Relaxed point defects in MgHfO3 (R3c)

Each is one defect in a periodic cell, named by the atoms that it adds and removes. Nearby atoms may have rearranged, and its site needn't be the most stable one. Unless it was free, the lattice is the bulk crystal's, which may come from another functional.

One O vacancy (Hf16Mg16O47), relaxed in r2SCAN:
79
Lattice="5.2623 9.1147 0 0 -18.2293 0 0 6.0764 -9.4709" pbc="T T T"
Mg 0.005 -3.043 -9.459
Mg 2.635 1.514 -9.462
Mg 0.005 6.068 -9.458
Mg 2.632 10.629 -9.459
Hf 0.001 -6.078 -8.837
Hf 2.638 -1.523 -8.825
Hf 0.003 3.03 -8.834
Hf 2.633 7.589 -8.834
O 0.82 -10.799 -7.92
O 1.049 -7.568 -7.937
O 3.454 -6.236 -7.929
O 0.773 -4.431 -7.935
O 3.684 -3.012 -7.92
O 0.822 -1.683 -7.932
O 3.405 0.139 -7.949
O 1.044 1.542 -7.933
O 3.454 2.876 -7.933
O 0.772 4.688 -7.942
O 3.674 6.098 -7.934
O 3.403 9.239 -7.934
Mg 0.007 -9.104 -7.101
Mg 2.632 -4.56 -7.086
Mg 0.001 -0.006 -7.09
Mg 2.631 4.547 -7.094
Hf 0.008 -12.156 -6.458
Hf 2.635 -7.6 -6.466
Hf 2.634 1.508 -6.467
Hf 5.261 6.07 -6.466
O 1.587 -9.091 -5.561
O 1.867 -5.952 -5.567
O 4.227 -4.519 -5.561
O 1.805 -3.209 -5.561
O 1.58 0.022 -5.571
O 4.447 1.341 -5.569
O 1.864 3.16 -5.568
O 4.219 4.576 -5.567
O 1.808 5.911 -5.566
O 4.489 7.718 -5.567
O 4.444 10.473 -5.565
Mg 2.668 -1.525 -4.756
Mg 2.629 -10.642 -4.725
Mg 0.005 -6.088 -4.724
Mg 0.002 3.032 -4.722
Hf 0.011 -9.13 -4.095
Hf 2.628 -4.562 -4.094
Hf 0.005 -0.011 -4.099
Hf 2.636 4.545 -4.097
O 0.823 -13.84 -3.198
O 1.041 -10.616 -3.202
O 3.45 -9.28 -3.199
O 0.775 -7.46 -3.208
O 3.677 -6.055 -3.198
O 0.817 -4.718 -3.197
O 3.396 -2.927 -3.18
O 1.045 -1.497 -3.197
O 3.461 -0.173 -3.209
O 0.773 1.639 -3.198
O 3.675 3.056 -3.198
O 3.401 6.198 -3.201
Mg 0.001 -12.163 -2.36
Mg 2.634 -7.601 -2.354
Mg 0.001 -3.043 -2.356
Mg 2.634 1.508 -2.357
Hf 0.002 -15.199 -1.731
Hf 2.635 -10.639 -1.73
Hf 0.004 -6.084 -1.731
Hf 2.632 -1.528 -1.736
O 1.591 -12.13 -0.833
O 1.868 -8.99 -0.827
O 4.224 -7.575 -0.825
O 1.815 -6.243 -0.829
O 4.498 -4.434 -0.831
O 1.589 -3.015 -0.829
O 4.446 -1.681 -0.832
O 1.864 0.126 -0.833
O 4.222 1.54 -0.831
O 1.814 2.874 -0.828
O 4.494 4.682 -0.831
O 4.443 7.433 -0.83
